Relaxed structures from a DFT study of Ni at the coincidence interface of Cu(111) with bcc Ta(110)

They can include metastable forms and reference structures, such as a clean host or a free molecule. Learned potentials proposed many of the starting structures, and made any amorphous part.

A periodic cell (Cu97NiTa40), relaxed in r2SCAN with the first 24 atoms held:
138
Lattice="7.5846 4.379 0 -2.5282 8.7579 0 0.9129 1.7468 23.9855" pbc="T T T"
Ta 0.338 3.872 20.048
Ta 3.619 4.77 20.002
Ta 6.896 5.652 20.015
Ta 4.634 7.392 20.05
Ta -0.975 8.268 20.037
Ta 0.043 10.903 19.997
Ta 3.338 11.817 20.033
Ta 1.357 6.507 20.109
Ta 2.33 9.189 20.098
Ta 5.619 10.016 20.083
Cu 1.108 2.26 22.237
Cu 2.27 4.449 22.222
Cu 5.094 4.63 22.236
Cu 1.385 11.192 22.22
Cu 3.554 6.615 22.31
Cu 6.22 6.824 22.319
Cu 0.084 9.008 22.298
Cu 5.026 13.202 22.303
Cu 4.904 8.844 22.408
Cu 3.815 10.988 22.425
Cu 6.289 11.154 22.401
Cu 7.389 9.021 22.455
Cu 1.112 6.769 22.619
Cu 2.482 8.844 22.604
Cu 2.814 2.089 0.34
Cu 0.256 2.044 0.415
Cu 4.07 4.248 0.405
Cu 6.595 4.238 0.396
Cu -0.966 8.671 0.379
Cu 2.812 10.814 0.418
Cu 1.528 4.21 0.503
Cu 5.317 6.42 0.508
Cu 1.538 8.649 0.508
Cu 4.081 8.602 0.517
Cu 5.356 10.84 0.458
Cu -1.023 4.242 0.595
Cu 2.81 6.384 0.557
Cu 0.252 6.462 0.603
Cu 1.565 1.344 2.472
Cu 2.827 3.518 2.502
Cu 5.352 3.521 2.487
Cu 6.617 5.703 2.513
Cu 1.545 10.101 2.513
Cu 4.063 10.085 2.531
Cu 5.349 12.29 2.496
Cu 0.279 3.504 2.559
Cu -1.017 5.707 2.607
Cu 1.526 5.69 2.591
Cu 4.075 5.69 2.561
Cu 0.262 7.915 2.575
Cu 2.787 7.885 2.571
Cu 5.31 7.879 2.598
Cu 0.305 0.602 4.564
Cu 1.563 2.791 4.572
Cu 4.089 2.79 4.567
Cu 0.256 4.97 4.637
Cu 2.806 4.973 4.604
Cu 5.355 4.977 4.574
Cu -1.002 7.164 4.645
Cu 1.518 7.153 4.645
Cu 4.046 7.155 4.64
Cu 6.598 7.165 4.606
Cu 2.795 9.339 4.612
Cu 0.282 9.36 4.604
Cu 4.082 11.539 4.575
Cu 5.304 9.345 4.654
Cu 0.3 2.068 6.616
Cu 2.821 2.058 6.641
Cu 6.627 4.237 6.61
Cu 1.536 4.257 6.647
Cu 4.086 4.254 6.617
Cu 5.336 6.443 6.647
Cu 2.815 10.784 6.637
Cu 0.256 6.424 6.731
Cu 2.783 6.427 6.706
Cu -0.984 8.615 6.694
Cu 1.531 8.596 6.705
Cu 4.043 8.601 6.74
Cu 6.579 8.628 6.7
Cu 5.314 10.794 6.728
Cu 2.801 3.565 8.648
Cu 6.632 5.7 8.619
Cu 2.828 12.233 8.607
Cu 1.525 1.346 8.697
Cu 0.29 3.532 8.701
Cu 4.087 5.737 8.695
Cu 1.537 10.046 8.703
Cu -0.985 5.723 8.834
Cu 1.541 5.703 8.807
Cu 0.259 7.88 8.819
Cu 5.358 7.905 8.784
Cu 4.044 10.033 8.835
Cu 5.314 12.239 8.779
Cu 2.796 7.858 8.872
Cu 5.396 4.904 10.571
Cu 1.498 11.587 10.59
Cu 6.714 7.042 10.736
Cu 1.616 2.861 10.775
Cu 0.161 9.441 10.771
Cu 5.284 13.677 10.806
Cu 0.304 4.878 10.875
Cu 2.974 5.095 10.865
Cu 5.425 9.433 10.935
Cu 3.925 11.451 10.901
Cu 1.428 7.076 10.967
Ni -1.044 7.251 10.992
Cu 4.262 7.254 10.955
Cu 2.617 9.271 10.979
Ta 0.953 1.707 13.103
Ta 1.942 4.329 13.132
Ta 5.247 5.253 13.074
Ta -0.305 6.114 13.149
Ta 6.264 7.88 13.133
Ta 1.76 11.323 13.09
Ta 5.024 12.217 13.144
Ta 2.955 6.956 13.187
Ta 0.736 8.695 13.162
Ta 4.008 9.584 13.184
Ta 0.323 3.907 15.425
Ta 3.616 4.767 15.4
Ta 6.896 5.663 15.393
Ta -0.937 8.275 15.439
Ta 0.075 10.899 15.388
Ta 3.36 11.787 15.42
Ta 1.341 6.525 15.473
Ta 4.619 7.399 15.451
Ta 2.356 9.156 15.47
Ta 5.629 10.032 15.468
Ta 0.958 1.709 17.716
Ta 1.968 4.341 17.727
Ta 5.248 5.215 17.714
Ta 1.705 11.343 17.718
Ta 5 12.223 17.746
Ta -0.308 6.08 17.794
Ta 2.972 6.972 17.781
Ta 6.262 7.837 17.755
Ta 0.702 8.712 17.772
Ta 3.985 9.6 17.791

A periodic cell (Cu97NiTa40), relaxed in r2SCAN with the first 24 atoms held:
138
Lattice="7.5846 4.379 0 -2.5282 8.7579 0 0.9129 1.7468 23.9855" pbc="T T T"
Ta 0.338 3.872 20.048
Ta 3.619 4.77 20.002
Ta 6.896 5.652 20.015
Ta 4.634 7.392 20.05
Ta -0.975 8.268 20.037
Ta 0.043 10.903 19.997
Ta 3.338 11.817 20.033
Ta 1.357 6.507 20.109
Ta 2.33 9.189 20.098
Ta 5.619 10.016 20.083
Cu 1.108 2.26 22.237
Cu 2.27 4.449 22.222
Cu 5.094 4.63 22.236
Cu 1.385 11.192 22.22
Cu 3.554 6.615 22.31
Cu 6.22 6.824 22.319
Cu 0.084 9.008 22.298
Cu 5.026 13.202 22.303
Cu 4.904 8.844 22.408
Cu 3.815 10.988 22.425
Cu 6.289 11.154 22.401
Cu 7.389 9.021 22.455
Cu 1.112 6.769 22.619
Cu 2.482 8.844 22.604
Cu 2.818 2.092 0.34
Cu 0.26 2.047 0.415
Cu 6.598 4.24 0.395
Cu 4.073 4.25 0.404
Cu -0.961 8.674 0.377
Cu 2.816 10.816 0.419
Cu 1.532 4.213 0.503
Cu 5.32 6.422 0.509
Cu 4.085 8.604 0.517
Cu 1.542 8.651 0.508
Cu 5.361 10.842 0.456
Cu -1.02 4.244 0.595
Cu 2.814 6.387 0.558
Cu 0.256 6.463 0.604
Cu 1.573 1.348 2.471
Cu 2.835 3.523 2.502
Cu 5.359 3.526 2.487
Cu 6.623 5.706 2.511
Cu 1.553 10.106 2.513
Cu 4.071 10.089 2.53
Cu 5.357 12.293 2.493
Cu 0.286 3.507 2.559
Cu -1.01 5.71 2.606
Cu 1.534 5.694 2.592
Cu 4.081 5.695 2.562
Cu 0.27 7.919 2.574
Cu 2.794 7.89 2.572
Cu 5.317 7.882 2.599
Cu 0.316 0.608 4.559
Cu 1.576 2.797 4.572
Cu 4.101 2.797 4.568
Cu 0.267 4.973 4.636
Cu 2.816 4.981 4.607
Cu 5.364 4.984 4.574
Cu -0.992 7.168 4.639
Cu 1.531 7.16 4.645
Cu 4.056 7.162 4.643
Cu 6.609 7.167 4.605
Cu 2.808 9.347 4.614
Cu 0.295 9.367 4.603
Cu 4.092 11.545 4.573
Cu 5.314 9.348 4.655
Cu 0.316 2.074 6.614
Cu 2.84 2.066 6.643
Cu 6.639 4.245 6.605
Cu 1.551 4.264 6.65
Cu 4.098 4.264 6.618
Cu 5.348 6.451 6.649
Cu 2.831 10.793 6.639
Cu 0.271 6.43 6.72
Cu 2.797 6.44 6.716
Cu -0.969 8.624 6.682
Cu 1.551 8.607 6.705
Cu 6.593 8.628 6.697
Cu 5.326 10.799 6.721
Cu 4.056 8.608 6.751
Cu 6.649 5.711 8.616
Cu 2.844 12.245 8.606
Cu 1.547 1.353 8.694
Cu 0.31 3.535 8.702
Cu 2.82 3.574 8.652
Cu 4.102 5.748 8.701
Cu 1.567 10.05 8.713
Cu -0.967 5.717 8.805
Cu 1.559 5.711 8.807
Cu 0.289 7.894 8.787
Cu 5.374 7.912 8.792
Cu 5.324 12.253 8.754
Cu 2.816 7.877 8.915
Cu 4.055 10.04 8.851
Cu 5.423 4.918 10.569
Cu 1.531 11.589 10.585
Cu 6.735 7.056 10.742
Cu 1.641 2.865 10.781
Cu 0.199 9.463 10.76
Cu 5.31 13.689 10.799
Cu 0.322 4.887 10.878
Cu 2.997 5.086 10.873
Cu -1.011 7.255 10.879
Cu 5.436 9.441 10.934
Cu 3.932 11.453 10.906
Cu 1.462 7.084 10.967
Cu 4.276 7.262 10.964
Ni 2.618 9.276 11.087
Ta 0.956 1.719 13.11
Ta 1.929 4.34 13.136
Ta 5.243 5.248 13.072
Ta 6.251 7.877 13.14
Ta 0.749 8.696 13.144
Ta 1.735 11.325 13.09
Ta -0.315 6.099 13.175
Ta 2.959 6.957 13.19
Ta 3.983 9.587 13.157
Ta 5.023 12.235 13.152
Ta 0.319 3.907 15.432
Ta 3.612 4.768 15.4
Ta 6.894 5.663 15.394
Ta -0.937 8.278 15.433
Ta 0.071 10.9 15.395
Ta 3.355 11.79 15.418
Ta 1.334 6.524 15.475
Ta 4.616 7.399 15.454
Ta 2.35 9.157 15.467
Ta 5.618 10.033 15.46
Ta 0.957 1.71 17.715
Ta 1.966 4.342 17.731
Ta 5.246 5.215 17.717
Ta 1.704 11.343 17.718
Ta 4.998 12.222 17.745
Ta -0.312 6.08 17.795
Ta 2.97 6.974 17.781
Ta 6.258 7.836 17.755
Ta 0.699 8.71 17.771
Ta 3.982 9.601 17.788

A periodic cell (Cu97NiTa40), relaxed in r2SCAN with the first 24 atoms held:
138
Lattice="7.5846 4.379 0 -2.5282 8.7579 0 0.9129 1.7468 23.9855" pbc="T T T"
Ta 0.338 3.872 20.048
Ta 3.619 4.77 20.002
Ta 6.896 5.652 20.015
Ta 4.634 7.392 20.05
Ta -0.975 8.268 20.037
Ta 0.043 10.903 19.997
Ta 3.338 11.817 20.033
Ta 1.357 6.507 20.109
Ta 2.33 9.189 20.098
Ta 5.619 10.016 20.083
Cu 1.108 2.26 22.237
Cu 2.27 4.449 22.222
Cu 5.094 4.63 22.236
Cu 1.385 11.192 22.22
Cu 3.554 6.615 22.31
Cu 6.22 6.824 22.319
Cu 0.084 9.008 22.298
Cu 5.026 13.202 22.303
Cu 4.904 8.844 22.408
Cu 3.815 10.988 22.425
Cu 6.289 11.154 22.401
Cu 7.389 9.021 22.455
Cu 1.112 6.769 22.619
Cu 2.482 8.844 22.604
Cu 2.822 2.093 0.339
Cu 0.264 2.048 0.416
Cu 6.603 4.241 0.395
Cu 4.077 4.252 0.405
Cu -0.957 8.675 0.377
Cu 2.82 10.817 0.418
Cu 1.535 4.214 0.504
Cu 5.324 6.423 0.509
Cu 4.089 8.604 0.516
Cu 1.547 8.652 0.508
Cu 5.365 10.843 0.457
Cu -1.016 4.244 0.597
Cu 2.818 6.387 0.558
Cu 0.26 6.463 0.604
Cu 1.581 1.351 2.469
Cu 2.842 3.524 2.502
Cu 5.369 3.527 2.486
Cu 6.631 5.708 2.512
Cu 1.562 10.108 2.511
Cu 4.08 10.091 2.529
Cu 5.366 12.296 2.493
Cu 0.293 3.509 2.562
Cu -1.001 5.712 2.609
Cu 1.541 5.695 2.594
Cu 4.088 5.695 2.563
Cu 0.279 7.921 2.574
Cu 2.801 7.891 2.572
Cu 5.324 7.883 2.6
Cu 0.329 0.613 4.558
Cu 1.585 2.801 4.573
Cu 4.114 2.8 4.565
Cu 0.278 4.976 4.643
Cu 2.825 4.98 4.61
Cu 5.376 4.986 4.573
Cu -0.977 7.172 4.642
Cu 1.541 7.16 4.646
Cu 4.066 7.161 4.644
Cu 6.619 7.171 4.608
Cu 2.82 9.349 4.61
Cu 0.307 9.37 4.598
Cu 4.107 11.548 4.571
Cu 5.328 9.35 4.656
Cu 0.329 2.082 6.617
Cu 2.855 2.072 6.635
Cu 4.115 4.266 6.619
Cu 6.657 4.252 6.603
Cu 2.851 10.798 6.633
Cu 1.562 4.267 6.659
Cu 0.287 6.432 6.733
Cu 2.807 6.434 6.72
Cu 5.36 6.451 6.652
Cu -0.952 8.631 6.679
Cu 1.566 8.611 6.695
Cu 4.073 8.61 6.741
Cu 6.61 8.631 6.709
Cu 5.35 10.801 6.722
Cu 2.838 3.577 8.649
Cu 6.668 5.721 8.619
Cu 2.869 12.254 8.604
Cu 1.566 1.365 8.688
Cu 0.33 3.549 8.729
Cu 4.118 5.747 8.709
Cu 1.583 10.066 8.694
Cu 5.349 12.257 8.748
Cu -0.936 5.713 8.836
Cu 1.565 5.705 8.842
Cu 0.306 7.905 8.785
Cu 5.39 7.913 8.793
Cu 4.089 10.044 8.83
Cu 2.832 7.868 8.871
Cu 5.453 4.933 10.579
Cu 1.554 11.618 10.581
Cu 6.765 7.077 10.747
Cu 1.667 2.874 10.786
Cu 0.221 9.479 10.756
Cu 5.336 13.695 10.787
Cu 3.007 5.098 10.879
Cu -0.993 7.26 10.873
Cu 3.958 11.454 10.892
Ni 0.36 4.874 10.995
Cu 1.464 7.086 10.957
Cu 4.3 7.26 10.967
Cu 2.655 9.276 10.973
Cu 5.468 9.442 10.95
Ta 0.947 1.725 13.102
Ta 1.934 4.342 13.134
Ta 5.217 5.24 13.079
Ta -0.314 6.077 13.148
Ta 6.239 7.874 13.145
Ta 1.737 11.31 13.085
Ta 5.013 12.233 13.143
Ta 2.947 6.967 13.184
Ta 0.708 8.688 13.15
Ta 4.005 9.592 13.19
Ta 0.316 3.905 15.433
Ta 3.605 4.766 15.405
Ta 6.887 5.659 15.391
Ta -0.948 8.272 15.431
Ta 0.067 10.894 15.389
Ta 3.351 11.788 15.415
Ta 1.333 6.525 15.471
Ta 4.608 7.399 15.456
Ta 2.345 9.156 15.465
Ta 5.621 10.03 15.47
Ta 0.953 1.71 17.716
Ta 1.966 4.34 17.73
Ta 5.243 5.213 17.713
Ta 1.701 11.34 17.719
Ta 4.998 12.222 17.742
Ta -0.311 6.078 17.793
Ta 2.966 6.973 17.781
Ta 6.257 7.835 17.758
Ta 0.696 8.71 17.769
Ta 3.98 9.6 17.792

A periodic cell (Cu97NiTa40), relaxed in r2SCAN with the first 24 atoms held:
138
Lattice="7.5846 4.379 0 -2.5282 8.7579 0 0.9129 1.7468 23.9855" pbc="T T T"
Ta 0.338 3.872 20.048
Ta 3.619 4.77 20.002
Ta 6.896 5.652 20.015
Ta 4.634 7.392 20.05
Ta -0.975 8.268 20.037
Ta 0.043 10.903 19.997
Ta 3.338 11.817 20.033
Ta 1.357 6.507 20.109
Ta 2.33 9.189 20.098
Ta 5.619 10.016 20.083
Cu 1.108 2.26 22.237
Cu 2.27 4.449 22.222
Cu 5.094 4.63 22.236
Cu 1.385 11.192 22.22
Cu 3.554 6.615 22.31
Cu 6.22 6.824 22.319
Cu 0.084 9.008 22.298
Cu 5.026 13.202 22.303
Cu 4.904 8.844 22.408
Cu 3.815 10.988 22.425
Cu 6.289 11.154 22.401
Cu 7.389 9.021 22.455
Cu 1.112 6.769 22.619
Cu 2.482 8.844 22.604
Cu 2.811 2.097 0.339
Cu 0.254 2.052 0.416
Cu 6.592 4.245 0.396
Cu 4.067 4.256 0.405
Cu -0.968 8.678 0.377
Cu 2.809 10.821 0.419
Cu 1.527 4.219 0.504
Cu 5.315 6.428 0.508
Cu 4.079 8.61 0.517
Cu 1.536 8.657 0.507
Cu 5.354 10.847 0.458
Cu -1.026 4.249 0.594
Cu 2.809 6.393 0.559
Cu 0.249 6.469 0.601
Cu 1.561 1.357 2.471
Cu 2.824 3.531 2.503
Cu 5.348 3.535 2.489
Cu 6.612 5.716 2.512
Cu 1.541 10.115 2.514
Cu 4.059 10.1 2.531
Cu 5.344 12.303 2.495
Cu 0.275 3.517 2.558
Cu -1.021 5.721 2.605
Cu 1.523 5.704 2.59
Cu 4.071 5.705 2.562
Cu 0.257 7.929 2.572
Cu 2.782 7.901 2.572
Cu 5.306 7.893 2.597
Cu 0.297 0.621 4.562
Cu 1.559 2.809 4.572
Cu 4.084 2.81 4.572
Cu 0.253 4.988 4.632
Cu 2.802 4.993 4.604
Cu 5.348 4.997 4.575
Cu -1.01 7.183 4.641
Cu 1.513 7.175 4.64
Cu 4.041 7.179 4.639
Cu 6.593 7.183 4.603
Cu 0.275 9.379 4.602
Cu 2.79 9.363 4.616
Cu 4.075 11.558 4.579
Cu 5.298 9.365 4.654
Cu 0.293 2.091 6.613
Cu 2.815 2.082 6.643
Cu 1.533 4.281 6.644
Cu 4.08 4.28 6.623
Cu 6.616 4.261 6.612
Cu 5.327 6.471 6.644
Cu 0.25 6.449 6.718
Cu 2.777 6.458 6.7
Cu -0.995 8.639 6.688
Cu 1.526 8.627 6.7
Cu 6.574 8.65 6.692
Cu 2.81 10.812 6.65
Cu 5.305 10.818 6.73
Cu 4.037 8.635 6.75
Cu 6.622 5.728 8.614
Cu 2.823 12.26 8.625
Cu 1.516 1.369 8.698
Cu 0.286 3.556 8.691
Cu 2.794 3.592 8.651
Cu 4.074 5.774 8.691
Cu 1.533 10.081 8.712
Cu -0.988 5.739 8.81
Cu 1.534 5.734 8.793
Cu 0.261 7.92 8.789
Cu 5.35 7.938 8.782
Cu 5.291 12.267 8.776
Cu 2.791 7.896 8.871
Cu 4.039 10.081 8.886
Cu 4.022 2.878 10.602
Cu 5.383 4.947 10.561
Cu 6.709 7.079 10.723
Cu 1.604 2.877 10.773
Cu 0.166 9.486 10.778
Cu 5.265 13.7 10.805
Cu 0.31 4.904 10.866
Cu 2.955 5.123 10.855
Cu -1.036 7.275 10.882
Cu 5.419 9.471 10.945
Cu 1.435 7.113 10.956
Cu 4.26 7.279 10.954
Cu 2.62 9.31 10.985
Ni 3.887 11.498 11.033
Ta 0.958 1.711 13.104
Ta 1.953 4.321 13.134
Ta 5.252 5.23 13.068
Ta 6.255 7.868 13.131
Ta 1.779 11.302 13.09
Ta 5.015 12.204 13.133
Ta -0.299 6.084 13.168
Ta 2.951 6.943 13.18
Ta 0.723 8.68 13.163
Ta 4.01 9.572 13.192
Ta 0.328 3.895 15.427
Ta 3.619 4.758 15.398
Ta 6.894 5.654 15.391
Ta 4.619 7.39 15.449
Ta -0.943 8.268 15.437
Ta 0.08 10.889 15.388
Ta 3.361 11.775 15.424
Ta 1.339 6.515 15.472
Ta 2.353 9.143 15.473
Ta 5.634 10.021 15.469
Ta 0.957 1.706 17.714
Ta 1.97 4.337 17.728
Ta 5.247 5.21 17.712
Ta 1.704 11.338 17.721
Ta 5.002 12.218 17.745
Ta -0.307 6.074 17.793
Ta 2.971 6.969 17.779
Ta 6.262 7.831 17.757
Ta 0.7 8.707 17.773
Ta 3.985 9.596 17.793

A periodic cell (Cu97NiTa40), relaxed in r2SCAN with the first 24 atoms held:
138
Lattice="7.5846 4.379 0 -2.5282 8.7579 0 0.9129 1.7468 23.9855" pbc="T T T"
Ta 0.338 3.872 20.048
Ta 3.619 4.77 20.002
Ta 6.896 5.652 20.015
Ta 4.634 7.392 20.05
Ta -0.975 8.268 20.037
Ta 0.043 10.903 19.997
Ta 3.338 11.817 20.033
Ta 1.357 6.507 20.109
Ta 2.33 9.189 20.098
Ta 5.619 10.016 20.083
Cu 1.108 2.26 22.237
Cu 2.27 4.449 22.222
Cu 5.094 4.63 22.236
Cu 1.385 11.192 22.22
Cu 3.554 6.615 22.31
Cu 6.22 6.824 22.319
Cu 0.084 9.008 22.298
Cu 5.026 13.202 22.303
Cu 4.904 8.844 22.408
Cu 3.815 10.988 22.425
Cu 6.289 11.154 22.401
Cu 7.389 9.021 22.455
Cu 1.112 6.769 22.619
Cu 2.482 8.844 22.604
Cu 2.816 2.091 0.338
Cu 0.258 2.046 0.415
Cu 6.597 4.24 0.395
Cu 4.072 4.25 0.405
Cu -0.963 8.673 0.377
Cu 2.814 10.816 0.418
Cu 1.53 4.212 0.504
Cu 5.319 6.422 0.509
Cu 4.084 8.603 0.517
Cu 1.541 8.651 0.508
Cu 5.359 10.841 0.456
Cu -1.021 4.243 0.595
Cu 2.812 6.386 0.558
Cu 0.255 6.463 0.603
Cu 1.571 1.348 2.469
Cu 2.832 3.521 2.502
Cu 5.357 3.526 2.487
Cu 6.62 5.706 2.512
Cu 1.551 10.106 2.512
Cu 4.069 10.089 2.529
Cu 5.354 12.293 2.492
Cu 0.282 3.506 2.56
Cu -1.012 5.709 2.606
Cu 1.53 5.693 2.592
Cu 4.078 5.693 2.563
Cu 0.268 7.919 2.573
Cu 2.791 7.889 2.573
Cu 5.314 7.881 2.599
Cu 0.313 0.607 4.557
Cu 1.571 2.796 4.571
Cu 4.098 2.797 4.568
Cu 0.262 4.971 4.637
Cu 2.811 4.978 4.607
Cu 5.36 4.983 4.575
Cu -0.994 7.168 4.637
Cu 1.527 7.158 4.644
Cu 4.052 7.16 4.645
Cu 6.603 7.166 4.608
Cu 2.805 9.346 4.612
Cu 0.292 9.366 4.6
Cu 4.089 11.545 4.572
Cu 5.311 9.347 4.655
Cu 0.309 2.072 6.613
Cu 2.834 2.065 6.638
Cu 6.635 4.247 6.605
Cu 1.543 4.261 6.649
Cu 4.093 4.264 6.621
Cu 2.829 10.793 6.637
Cu 0.266 6.428 6.721
Cu 2.791 6.434 6.715
Cu 5.341 6.449 6.657
Cu -0.972 8.623 6.679
Cu 1.548 8.605 6.7
Cu 6.584 8.625 6.704
Cu 5.325 10.8 6.716
Cu 4.054 8.605 6.751
Cu 2.811 3.571 8.648
Cu 6.644 5.712 8.619
Cu 2.841 12.248 8.607
Cu 1.542 1.352 8.69
Cu 0.301 3.532 8.705
Cu 4.094 5.75 8.714
Cu 1.558 10.055 8.7
Cu -0.974 5.713 8.809
Cu 1.551 5.705 8.806
Cu 0.286 7.894 8.785
Cu 5.358 7.904 8.819
Cu 4.06 10.043 8.834
Cu 5.322 12.253 8.751
Cu 2.821 7.859 8.898
Cu 5.412 4.932 10.573
Cu 1.518 11.605 10.583
Cu 6.727 7.053 10.745
Cu 1.634 2.865 10.781
Cu 0.191 9.463 10.762
Cu 5.305 13.688 10.796
Cu 0.317 4.881 10.879
Cu 2.991 5.101 10.873
Cu -1.016 7.247 10.877
Cu 5.423 9.436 10.941
Cu 3.929 11.466 10.902
Cu 1.453 7.082 10.957
Cu 2.639 9.275 10.979
Ni 4.29 7.256 11.069
Ta 0.946 1.715 13.109
Ta 1.935 4.328 13.137
Ta 5.246 5.244 13.076
Ta 6.226 7.874 13.132
Ta 1.741 11.317 13.083
Ta 5.029 12.223 13.149
Ta -0.305 6.094 13.175
Ta 2.972 6.96 13.157
Ta 0.721 8.692 13.155
Ta 3.999 9.59 13.19
Ta 0.316 3.903 15.427
Ta 3.612 4.766 15.402
Ta 6.892 5.659 15.397
Ta -0.941 8.275 15.438
Ta 0.071 10.897 15.39
Ta 3.354 11.788 15.416
Ta 1.344 6.524 15.465
Ta 4.616 7.399 15.454
Ta 2.349 9.157 15.467
Ta 5.627 10.033 15.471
Ta 0.955 1.709 17.715
Ta 1.967 4.342 17.729
Ta 5.245 5.214 17.714
Ta 1.702 11.343 17.721
Ta 5 12.221 17.747
Ta -0.308 6.079 17.795
Ta 2.969 6.973 17.777
Ta 6.26 7.836 17.757
Ta 0.7 8.711 17.769
Ta 3.982 9.6 17.791

A periodic cell (Cu97NiTa40), relaxed in r2SCAN with the first 24 atoms held:
138
Lattice="7.5846 4.379 0 -2.5282 8.7579 0 0.9129 1.7468 23.9855" pbc="T T T"
Ta 0.338 3.872 20.048
Ta 3.619 4.77 20.002
Ta 6.896 5.652 20.015
Ta 4.634 7.392 20.05
Ta -0.975 8.268 20.037
Ta 0.043 10.903 19.997
Ta 3.338 11.817 20.033
Ta 1.357 6.507 20.109
Ta 2.33 9.189 20.098
Ta 5.619 10.016 20.083
Cu 1.108 2.26 22.237
Cu 2.27 4.449 22.222
Cu 5.094 4.63 22.236
Cu 1.385 11.192 22.22
Cu 3.554 6.615 22.31
Cu 6.22 6.824 22.319
Cu 0.084 9.008 22.298
Cu 5.026 13.202 22.303
Cu 4.904 8.844 22.408
Cu 3.815 10.988 22.425
Cu 6.289 11.154 22.401
Cu 7.389 9.021 22.455
Cu 1.112 6.769 22.619
Cu 2.482 8.844 22.604
Cu 2.817 2.092 0.339
Cu 0.259 2.047 0.415
Cu 6.598 4.24 0.395
Cu 4.073 4.251 0.404
Cu -0.962 8.674 0.377
Cu 2.816 10.816 0.419
Cu 1.531 4.213 0.503
Cu 5.32 6.423 0.509
Cu 4.085 8.604 0.517
Cu 1.542 8.651 0.508
Cu 5.36 10.842 0.457
Cu -1.02 4.244 0.596
Cu 2.813 6.387 0.558
Cu 0.255 6.463 0.603
Cu 1.572 1.349 2.469
Cu 2.834 3.523 2.501
Cu 5.36 3.527 2.488
Cu 6.623 5.707 2.511
Cu 1.552 10.106 2.511
Cu 4.071 10.09 2.53
Cu 5.356 12.294 2.494
Cu 0.284 3.507 2.56
Cu -1.01 5.71 2.608
Cu 1.532 5.694 2.592
Cu 4.08 5.695 2.562
Cu 0.269 7.919 2.573
Cu 2.793 7.89 2.572
Cu 5.316 7.883 2.6
Cu 0.315 0.61 4.559
Cu 1.574 2.797 4.569
Cu 4.101 2.798 4.566
Cu 0.265 4.974 4.639
Cu 2.815 4.979 4.606
Cu 5.364 4.986 4.575
Cu -0.993 7.169 4.642
Cu 1.528 7.158 4.644
Cu 4.055 7.162 4.642
Cu 6.607 7.17 4.607
Cu 2.807 9.347 4.612
Cu 0.294 9.367 4.598
Cu 4.093 11.546 4.574
Cu 5.313 9.349 4.658
Cu 0.313 2.077 6.613
Cu 2.837 2.067 6.637
Cu 6.64 4.248 6.606
Cu 1.548 4.263 6.648
Cu 4.099 4.263 6.617
Cu 2.833 10.793 6.638
Cu 0.266 6.428 6.73
Cu 2.794 6.435 6.709
Cu 5.345 6.455 6.653
Cu -0.97 8.626 6.682
Cu 1.547 8.606 6.696
Cu 6.59 8.631 6.706
Cu 5.329 10.799 6.728
Cu 4.056 8.61 6.75
Cu 2.819 3.573 8.646
Cu 6.648 5.716 8.616
Cu 2.847 12.245 8.605
Cu 1.544 1.357 8.691
Cu 0.309 3.539 8.704
Cu 4.101 5.748 8.701
Cu 1.562 10.058 8.696
Cu -0.977 5.712 8.841
Cu 1.554 5.708 8.807
Cu 0.284 7.896 8.788
Cu 5.371 7.924 8.812
Cu 5.325 12.255 8.755
Cu 2.812 7.864 8.871
Cu 4.073 10.039 8.861
Cu 5.421 4.92 10.568
Cu 1.524 11.605 10.584
Cu 6.731 7.064 10.737
Cu 1.64 2.87 10.78
Cu 0.196 9.465 10.764
Cu 5.308 13.696 10.795
Cu 0.317 4.882 10.882
Cu 2.993 5.1 10.875
Cu -1.019 7.254 10.88
Cu 3.935 11.46 10.908
Cu 1.452 7.082 10.962
Cu 4.283 7.267 10.963
Cu 2.643 9.277 10.965
Ni 5.444 9.46 11.063
Ta 0.958 1.711 13.101
Ta 1.937 4.334 13.142
Ta 5.247 5.24 13.069
Ta 6.249 7.885 13.129
Ta 1.733 11.321 13.09
Ta -0.317 6.09 13.171
Ta 2.954 6.952 13.185
Ta 0.727 8.685 13.155
Ta 4.011 9.584 13.168
Ta 5.023 12.219 13.152
Ta 0.324 3.902 15.434
Ta 3.612 4.765 15.401
Ta 6.89 5.662 15.389
Ta -0.944 8.277 15.438
Ta 0.074 10.895 15.391
Ta 3.355 11.788 15.416
Ta 1.334 6.523 15.472
Ta 4.614 7.397 15.455
Ta 2.357 9.154 15.463
Ta 5.629 10.029 15.47
Ta 0.956 1.708 17.714
Ta 1.966 4.34 17.731
Ta 5.245 5.214 17.715
Ta 1.705 11.342 17.718
Ta 4.999 12.221 17.746
Ta -0.308 6.08 17.796
Ta 2.971 6.972 17.78
Ta 6.259 7.835 17.756
Ta 0.701 8.711 17.77
Ta 3.982 9.6 17.789
